Relaxed crystal structures

Pt5TlAs (P4/mmm), relaxed in PBEsol:
{"group": "P4/mmm", "cell": {"a": 4.016, "c": 7.144}, "sites": [["Pt", "1a", 0, 0, 0], ["Pt", "4i", 0, 0.5, 0.2907], ["Tl", "1c", 0.5, 0.5, 0], ["As", "1b", 0, 0, 0.5]]}

BaPt5As (P4/mmm), relaxed in r2SCAN:
{"group": "P4/mmm", "cell": {"a": 4.135, "c": 7.59}, "sites": [["Ba", "1a", 0, 0, 0], ["Pt", "1c", 0.5, 0.5, 0], ["Pt", "4i", 0, 0.5, 0.3068], ["As", "1d", 0.5, 0.5, 0.5]]}
